Relaxed structures: Im-3m Li(111) on P63/mmc Ho(0001)

7 cells of Li(111) on 13 of Ho(0001), with [3-1-2] along [7-5-20]; the film is strained by −0.3% and −0.3% in the plane and +0.2% along its normal. The learned potential PET-MAD placed the film on the substrate, for up to three pairs of terminations. DFT then relaxed up to 6 Å on each side of the interface, with the rest of the substrate held and the rest of the film rigid, and the same atoms of each slab alone.

The interface (Ho65Li84), relaxed in r2SCAN+rVV10:
149
Lattice="-3.5947 12.4524 0 -8.9868 -9.3393 0 0 0 38.4" pbc="T T F"
Ho -8.986 -5.202 6.997
Ho -5.392 -5.202 6.997
Ho -10.784 -2.088 6.997
Ho -7.189 -2.088 6.997
Ho -3.594 -2.088 6.997
Ho -8.986 1.025 6.997
Ho -5.392 1.025 6.997
Ho -1.797 1.025 6.997
Ho -10.784 4.138 6.997
Ho -7.189 4.138 6.997
Ho -3.594 4.138 6.997
Ho -5.392 7.251 6.997
Ho -3.594 10.364 6.997
Ho -8.986 -7.267 9.754
Ho -7.189 -4.154 9.754
Ho -8.986 -1.041 9.754
Ho -5.391 -1.041 9.754
Ho -1.797 -1.041 9.754
Ho -10.784 2.072 9.754
Ho -7.189 2.072 9.754
Ho -3.594 2.073 9.754
Ho -8.986 5.186 9.754
Ho -5.391 5.186 9.754
Ho -1.797 5.186 9.754
Ho -7.189 8.299 9.754
Ho -3.594 8.299 9.754
Ho -8.987 -5.189 12.627
Ho -5.392 -5.189 12.627
Ho -10.784 -2.075 12.627
Ho -7.189 -2.075 12.627
Ho -3.595 -2.075 12.627
Ho -8.987 1.038 12.627
Ho -5.392 1.038 12.627
Ho -1.797 1.038 12.627
Ho -10.784 4.151 12.627
Ho -7.189 4.151 12.627
Ho -3.595 4.151 12.627
Ho -5.392 7.264 12.627
Ho -3.595 10.377 12.627
Ho -1.806 -1.028 15.262
Ho -8.949 -7.255 15.372
Ho -7.169 -4.135 15.413
Ho -9.004 -1.029 15.417
Ho -5.416 -0.996 15.393
Ho -10.762 2.087 15.39
Ho -3.621 2.097 15.428
Ho -1.804 5.174 15.418
Ho -7.191 8.285 15.418
Ho -3.621 8.267 15.38
Ho -7.191 2.088 15.531
Ho -8.975 5.184 15.507
Ho -5.403 5.192 15.548
Ho -3.655 10.377 17.918
Ho -3.569 -2.009 17.957
Ho -1.734 0.994 17.956
Ho -8.959 -5.215 18.102
Ho -10.826 -2.069 18.125
Ho -7.18 -2.06 18.133
Ho -5.405 -5.122 18.244
Ho -9.082 0.965 18.242
Ho -10.852 4.072 18.268
Ho -3.494 4.127 18.313
Ho -5.296 1.002 18.356
Ho -5.406 7.391 18.359
Ho -7.21 4.138 18.494
Li -9.101 -3.208 20.703
Li -4.467 -2.834 20.703
Li -1.91 -1.144 20.707
Li -11.733 0.662 20.702
Li -2.317 1.861 20.731
Li -7.321 1.479 20.793
Li -9.562 5.446 20.79
Li -5.042 5.397 20.79
Li -8.756 -6.19 21.133
Li -6.835 -1.341 21.222
Li -9.792 2.643 21.191
Li -2.856 7.211 21.192
Li -4.879 2.733 21.315
Li -7.329 6.957 21.252
Li -8.773 -8.908 21.903
Li -4.396 -0.035 21.918
Li -5.224 8.673 21.938
Li -6.607 -4.347 22.012
Li -9.408 -0.39 22.019
Li -2.386 4.482 22.027
Li -7.359 4.097 22.275
Li -9.142 -3.16 23.517
Li -4.245 -2.839 23.501
Li -11.907 0.85 23.507
Li -6.931 1.161 23.513
Li -2.248 1.69 23.516
Li -10.085 5.188 23.502
Li -5.004 5.832 23.503
Li -1.951 -1.139 24.033
Li -8.966 -5.992 24.178
Li -6.776 -1.625 24.206
Li -9.536 2.395 24.169
Li -4.763 2.981 24.227
Li -7.691 6.794 24.189
Li -2.699 7.391 24.2
Li -8.637 -8.861 25.203
Li -6.607 -4.413 25.243
Li -9.354 -0.391 25.245
Li -4.479 0.062 25.214
Li -5.309 8.528 25.213
Li -7.336 4.055 25.326
Li -2.469 4.564 25.253
Li -9.139 -3.2 26.413
Li -4.26 -2.756 26.413
Li -7.085 1.247 26.413
Li -2.206 1.692 26.413
Li -9.909 5.249 26.413
Li -5.031 5.694 26.413
Li -2.977 10.141 26.413
Li -8.882 -6.011 27.288
Li -6.828 -1.564 27.288
Li -1.95 -1.119 27.288
Li -9.652 2.439 27.288
Li -4.774 2.884 27.288
Li -7.598 6.886 27.288
Li -2.72 7.331 27.288
Li -8.628 -8.825 28.42
Li -6.574 -4.378 28.42
Li -9.399 -0.375 28.42
Li -4.52 0.07 28.42
Li -7.344 4.072 28.42
Li -2.466 4.517 28.42
Li -5.29 8.52 28.42
Li -9.142 -3.194 29.446
Li -4.264 -2.749 29.446
Li -7.088 1.254 29.446
Li -2.21 1.698 29.446
Li -9.912 5.256 29.446
Li -5.034 5.701 29.446
Li -2.98 10.148 29.446
Li -8.89 -6.005 30.107
Li -6.836 -1.558 30.107
Li -1.958 -1.113 30.107
Li -9.66 2.445 30.107
Li -4.782 2.889 30.107
Li -7.606 6.892 30.107
Li -2.728 7.337 30.107
Li -8.634 -8.822 31.454
Li -6.58 -4.374 31.454
Li -9.405 -0.372 31.454
Li -4.526 0.073 31.454
Li -7.351 4.075 31.454
Li -2.472 4.52 31.454
Li -5.296 8.523 31.454

The strained slab of Im-3m Li(111) alone (Li84), relaxed in r2SCAN+rVV10:
84
Lattice="-3.5947 12.4524 0 -8.9868 -9.3393 0 0 0 25.6" pbc="T T F"
Li -9.152 -3.175 7.226
Li -7.102 1.236 7.24
Li -2.232 1.721 7.245
Li -9.94 5.29 7.244
Li -5.023 5.699 7.244
Li -2.981 10.114 7.239
Li -4.291 -2.756 7.25
Li -8.911 -5.983 8.543
Li -1.948 -1.121 8.52
Li -9.679 2.454 8.525
Li -4.802 2.875 8.546
Li -7.598 6.873 8.538
Li -6.847 -1.568 8.559
Li -2.718 7.325 8.562
Li -8.644 -8.806 9.206
Li -6.571 -4.386 9.217
Li -9.409 -0.363 9.211
Li -4.519 0.056 9.217
Li -7.364 4.061 9.213
Li -2.488 4.505 9.22
Li -5.293 8.511 9.209
Li -9.148 -3.193 10.291
Li -4.265 -2.762 10.295
Li -7.092 1.243 10.288
Li -2.221 1.694 10.295
Li -9.922 5.256 10.29
Li -5.048 5.687 10.295
Li -2.99 10.158 10.29
Li -8.888 -6.021 11.371
Li -6.831 -1.575 11.382
Li -1.963 -1.127 11.361
Li -9.659 2.438 11.364
Li -4.787 2.875 11.374
Li -7.607 6.87 11.37
Li -2.733 7.33 11.376
Li -8.635 -8.847 12.266
Li -6.582 -4.392 12.263
Li -9.402 -0.391 12.257
Li -4.529 0.055 12.266
Li -7.347 4.058 12.262
Li -2.47 4.512 12.263
Li -5.295 8.505 12.268
Li -9.143 -3.21 13.333
Li -4.264 -2.765 13.333
Li -7.088 1.237 13.333
Li -2.21 1.682 13.333
Li -9.913 5.24 13.333
Li -5.034 5.685 13.333
Li -2.98 10.132 13.333
Li -8.886 -6.02 14.208
Li -6.832 -1.573 14.208
Li -1.953 -1.128 14.208
Li -9.656 2.429 14.208
Li -4.778 2.874 14.208
Li -7.602 6.877 14.208
Li -2.724 7.321 14.208
Li -8.632 -8.834 15.34
Li -6.578 -4.387 15.34
Li -9.402 -0.385 15.34
Li -4.524 0.06 15.34
Li -7.348 4.063 15.34
Li -2.47 4.507 15.34
Li -5.294 8.51 15.34
Li -9.146 -3.203 16.366
Li -4.267 -2.758 16.366
Li -7.092 1.244 16.366
Li -2.213 1.689 16.366
Li -9.916 5.247 16.366
Li -5.038 5.691 16.366
Li -2.984 10.139 16.366
Li -8.894 -6.015 17.027
Li -6.84 -1.567 17.027
Li -1.961 -1.123 17.027
Li -9.664 2.435 17.027
Li -4.786 2.88 17.027
Li -7.61 6.882 17.027
Li -2.732 7.327 17.027
Li -8.638 -8.831 18.374
Li -6.584 -4.384 18.374
Li -9.408 -0.382 18.374
Li -4.53 0.063 18.374
Li -7.354 4.066 18.374
Li -2.476 4.51 18.374
Li -5.3 8.513 18.374
